Relaxed point defects in Sc2Mo3O12 (Pbcn)

Each is one defect in a periodic cell, named by the atoms that it adds and removes. Nearby atoms may have rearranged, and its site needn't be the most stable one. Unless it was free, the lattice is the bulk crystal's, which may come from another functional.

One interstitial Ga atom (GaMo12O48Sc8, charge +3), loosely relaxed in r2SCAN:
69
Lattice="0 9.5919 0 0 0 9.6859 13.2955 0 0" pbc="T T T"
O 9.822 7.918 0.032
O 10.282 3.089 0.124
Sc 5.108 7.163 0.169
Sc 1.513 2.401 0.356
O 3.807 1.724 0.479
O 6.994 7.951 0.571
O 8.553 0.771 0.869
O 13.072 3.251 0.906
O 11.396 5.596 0.946
Mo 8.568 8.603 1.04
O 7.551 3.577 1.212
Mo 11.433 3.87 1.218
O 12.496 8.4 1.22
O 5.499 5.502 1.425
O 1.281 0.783 1.661
O 4.389 8.102 1.967
O 2.542 3.186 2.244
Ga 4.067 2.114 2.283
Mo 6.536 4.441 2.325
Mo 0.028 9.366 2.427
O 8.846 8.152 2.723
O 11.025 3.535 2.888
O 5.383 3.201 3.143
O 12.174 0.837 3.235
O 7.485 5.402 3.422
O 4.372 0.876 3.635
O 0.818 8.319 3.596
Mo 4.647 8.588 3.611
Mo 1.898 3.811 3.882
O 1.908 5.539 3.918
O 6.248 8.124 4.087
O 0.315 3.204 4.186
Sc 8.264 7.184 4.446
Sc 11.631 2.385 4.559
O 3.505 7.824 4.665
O 9.687 1.747 4.9
O 10.108 6.457 4.883
O 3.056 3.141 5.007
Sc 1.511 7.205 5.2
Sc 5.014 2.415 5.32
O 6.837 1.528 5.477
O 12.915 6.444 5.507
O 8.562 8.835 5.65
O 11.363 4.035 5.791
Mo 8.484 0.969 5.91
Mo 11.343 5.786 5.96
O 12.511 1.295 6.121
O 5.642 4.1 6.144
O 7.593 6.179 6.146
O 1.25 8.855 6.427
O 2.181 6.011 6.807
O 4.29 1.595 7.102
Mo 6.74 5.067 7.175
Mo 0.096 0.296 7.268
O 8.84 1.304 7.6
O 11.035 6.201 7.639
O 7.863 4.003 8.006
O 12.25 8.856 8.095
O 5.785 5.983 8.33
O 1.001 1.298 8.442
Mo 1.947 5.759 8.536
Mo 4.804 1.087 8.705
O 4.821 8.951 8.746
O 6.393 1.675 8.962
O 2.115 4.037 8.954
O 0.363 6.355 8.985
Sc 8.443 2.419 9.302
Sc 11.746 7.219 9.338
O 3.17 6.658 9.434

One interstitial Ga atom (GaMo12O48Sc8, charge +1), loosely relaxed in r2SCAN:
69
Lattice="0 9.5919 0 0 0 9.6859 13.2955 0 0" pbc="T T T"
O 10.094 3.171 0.097
O 9.851 7.974 0.128
Sc 1.426 2.283 0.297
Sc 5.13 7.245 0.342
Ga 4.109 3.836 0.48
O 12.906 3.153 0.689
O 7.048 7.978 0.691
O 8.521 0.825 0.936
O 11.401 5.595 0.937
Mo 11.338 3.849 1.134
O 12.537 8.394 1.121
O 7.424 3.64 1.196
Mo 8.598 8.67 1.155
O 1.202 0.818 1.719
O 5.548 5.757 1.795
O 2.418 3.468 1.863
O 4.394 8.374 1.935
Mo 13.283 9.322 2.409
Mo 6.733 4.628 2.476
O 11.006 3.461 2.814
O 8.913 8.309 2.849
O 12.059 0.709 3.206
O 8.001 5.552 3.253
O 5.894 3.601 3.637
Mo 1.951 3.746 3.594
O 0.764 8.247 3.562
Mo 4.746 8.609 3.648
O 0.39 3.031 3.924
O 1.871 5.468 3.902
O 4.815 0.75 3.959
O 6.297 7.883 4.04
Sc 11.705 2.368 4.466
Sc 8.256 7.218 4.528
O 3.158 3.047 4.649
O 3.484 7.862 4.631
O 9.837 1.699 5.017
O 10.145 6.531 5.04
Sc 1.602 7.162 5.132
Sc 5.095 2.423 5.165
O 7.028 1.74 5.6
O 12.962 6.471 5.607
O 11.47 4.039 5.673
O 8.486 8.863 5.767
Mo 8.57 1.008 6.027
O 12.547 1.265 6.028
Mo 11.401 5.767 6.008
O 7.389 6.061 6.049
O 1.22 8.792 6.398
O 5.396 4.016 6.509
O 4.369 1.287 6.792
O 2.274 6.09 6.833
Mo 13.286 0.176 7.187
Mo 6.626 5.04 7.257
O 8.894 1.305 7.733
O 11.067 6.004 7.725
O 12.068 8.712 7.884
O 7.843 4.001 7.987
Mo 4.694 0.96 8.48
O 0.758 1.118 8.473
Mo 1.941 5.778 8.528
O 5.87 6.025 8.51
O 4.752 8.815 8.725
O 6.218 1.7 8.931
O 2.003 4.02 8.854
O 0.387 6.453 8.961
Sc 8.208 2.442 9.346
Sc 11.695 7.198 9.315
O 3.43 1.714 9.51
O 3.217 6.431 9.566

One interstitial Ga atom (GaMo12O48Sc8, charge -1, atomic moments summing to 1.8 μB), loosely relaxed in r2SCAN:
69
Lattice="0 9.5919 0 0 0 9.6859 13.2955 0 0" pbc="T T T"
O 9.736 7.866 0.097
O 10.039 3.124 0.16
Sc 1.549 2.407 0.31
Sc 5.031 7.155 0.356
O 8.077 0.681 0.707
O 12.85 2.979 0.752
O 6.998 7.681 0.757
O 11.487 5.553 0.93
Mo 8.467 8.592 1.11
O 7.417 3.528 1.205
Mo 11.338 3.801 1.161
O 12.321 8.617 1.261
O 1.527 0.799 1.656
O 5.418 5.534 1.656
Ga 10.877 0.406 1.826
O 2.213 3.55 1.952
O 4.325 8.185 2.048
Mo 6.661 4.553 2.416
Mo 0.366 9.316 2.437
O 11.021 3.484 2.877
O 8.797 8.345 2.857
O 12.274 0.827 3.168
O 7.889 5.584 3.16
O 5.896 3.553 3.646
O 0.918 8.112 3.596
Mo 1.967 3.808 3.677
Mo 4.737 8.571 3.714
O 4.871 0.729 3.862
O 2.065 5.529 4.017
O 0.379 3.21 4.147
O 6.283 7.841 4.105
Sc 11.775 2.399 4.505
Sc 8.25 7.17 4.494
O 3.197 2.972 4.625
O 3.522 7.948 4.827
O 9.877 1.592 4.88
O 10.15 6.529 5.046
Sc 5.096 2.351 5.143
Sc 1.64 7.152 5.251
O 7.077 1.702 5.536
O 12.979 6.38 5.624
O 11.362 4.014 5.782
O 8.498 8.818 5.779
Mo 8.619 0.974 5.958
O 7.367 6.025 6.005
O 12.513 1.277 6.082
Mo 11.389 5.757 6.052
O 5.398 3.955 6.475
O 1.141 8.78 6.477
O 4.384 1.15 6.703
O 2.308 6.135 6.927
Mo 6.572 5.037 7.227
Mo 13.246 0.212 7.277
O 8.979 1.372 7.635
O 11.094 6.077 7.755
O 7.809 4.076 8.026
O 11.999 8.797 8.003
Mo 4.693 1.008 8.441
O 5.739 6.051 8.401
O 0.748 1.17 8.519
Mo 1.869 5.837 8.61
O 6.217 1.818 8.757
O 1.668 4.095 8.808
O 4.788 8.891 8.898
O 0.371 6.674 9.027
Sc 8.163 2.428 9.284
O 3.434 1.819 9.372
Sc 11.695 7.267 9.44
O 3.138 6.442 9.668

One interstitial Ga atom (GaMo12O48Sc8, atomic moments summing to 0.9 μB), loosely relaxed in r2SCAN:
69
Lattice="0 9.5919 0 0 0 9.6859 13.2955 0 0" pbc="T T T"
O 10.139 3.184 0.116
O 9.792 7.745 0.117
Sc 1.597 2.369 0.335
Sc 5.034 7.177 0.344
O 8.702 0.692 0.732
O 12.939 3.067 0.746
O 7.009 7.89 0.694
O 11.515 5.557 0.945
Mo 8.586 8.56 1.101
Mo 11.404 3.816 1.164
O 12.494 8.353 1.2
O 7.409 3.201 1.384
O 1.211 0.772 1.65
O 5.4 5.511 1.551
O 2.27 3.47 1.986
O 4.371 8.23 2.041
Ga 6.657 1.538 2.419
Mo 6.649 4.606 2.418
Mo 0.004 9.338 2.416
O 8.925 8.261 2.807
O 11.037 3.482 2.852
O 12.101 0.765 3.207
O 7.889 5.534 3.276
O 5.899 3.202 3.457
O 0.801 8.32 3.61
Mo 1.902 3.814 3.672
Mo 4.708 8.556 3.742
O 1.797 5.556 3.885
O 4.587 0.695 4.079
O 0.361 3.078 4.093
O 6.292 7.91 4.157
Sc 11.704 2.374 4.502
Sc 8.267 7.188 4.495
O 3.164 3.185 4.727
O 3.507 7.751 4.74
O 9.775 1.718 4.888
O 10.161 6.491 4.975
Sc 5.034 2.433 5.178
Sc 1.569 7.172 5.176
O 6.974 1.603 5.533
O 12.942 6.439 5.624
O 8.596 8.836 5.75
O 11.411 4.012 5.754
Mo 8.571 0.993 5.953
Mo 11.373 5.753 6.015
O 12.476 1.242 6.08
O 7.514 6.114 6.121
O 5.524 4.062 6.39
O 1.185 8.793 6.46
O 2.277 6.065 6.811
O 4.369 1.388 6.888
Mo 13.29 0.222 7.26
Mo 6.654 5.096 7.262
O 8.926 1.411 7.623
O 11.016 6.059 7.712
O 12.088 8.785 8.033
O 7.811 4.096 8.139
O 5.771 6.092 8.405
O 0.815 1.213 8.463
Mo 1.921 5.759 8.508
Mo 4.735 0.994 8.561
O 1.875 4.018 8.777
O 4.738 8.841 8.786
O 0.358 6.458 8.896
O 6.324 1.637 8.965
Sc 8.267 2.447 9.339
Sc 11.726 7.176 9.341
O 3.136 6.5 9.541
O 3.523 1.714 9.622

One interstitial Ga atom (GaMo12O48Sc8, charge +2, atomic moments summing to 0.9 μB), loosely relaxed in r2SCAN:
69
Lattice="0 9.5919 0 0 0 9.6859 13.2955 0 0" pbc="T T T"
O 3.553 1.555 0.144
O 9.819 7.932 0.137
Sc 1.513 2.42 0.232
O 10.149 3.133 0.187
Sc 5.061 7.287 0.359
O 12.989 3.064 0.831
O 6.997 7.962 0.777
O 8.499 0.809 0.891
O 11.484 5.548 0.928
O 12.585 8.38 1.15
O 7.295 3.676 1.169
Mo 11.409 3.817 1.202
Mo 8.573 8.657 1.161
O 1.523 0.631 1.676
O 5.328 5.765 1.743
O 4.234 8.796 1.883
Ga 3.418 1.009 2.003
O 2.58 2.918 2.182
Mo 6.511 4.632 2.424
Mo 0.095 9.293 2.389
O 8.946 8.303 2.843
O 11.052 3.504 2.888
O 12.245 0.801 3.114
O 7.711 5.576 3.285
O 5.655 3.552 3.536
O 0.743 8.225 3.595
O 4.3 0.921 3.701
Mo 4.705 8.605 3.737
Mo 1.978 3.68 3.752
O 1.888 5.432 3.773
O 6.368 8.144 3.986
O 0.394 3.05 4.096
Sc 11.684 2.344 4.524
Sc 8.24 7.215 4.515
O 3.48 7.739 4.638
O 9.782 1.672 4.94
O 3.066 3.171 5.005
O 10.103 6.431 4.973
Sc 1.57 7.05 5.15
Sc 5.043 2.444 5.175
O 6.908 1.576 5.458
O 12.926 6.387 5.531
O 11.411 3.973 5.764
O 8.543 8.839 5.79
Mo 8.511 0.991 5.96
O 12.545 1.175 6.023
Mo 11.357 5.721 5.983
O 7.361 6.178 6.115
O 1.227 8.719 6.413
O 5.506 4.011 6.462
O 2.262 6.029 6.827
O 4.292 1.393 6.886
Mo 0.071 0.184 7.216
Mo 6.621 5.107 7.294
O 8.8 1.414 7.643
O 11.038 6.084 7.679
O 12.176 8.781 8.025
O 7.863 4.124 8.061
O 0.915 1.214 8.412
Mo 4.758 1.01 8.523
O 5.764 6.043 8.529
Mo 1.953 5.834 8.551
O 4.925 8.881 8.656
O 6.277 1.759 8.886
O 0.356 6.435 8.914
O 2.042 4.1 8.967
Sc 11.674 7.186 9.317
Sc 8.245 2.504 9.359
O 3.124 6.73 9.512
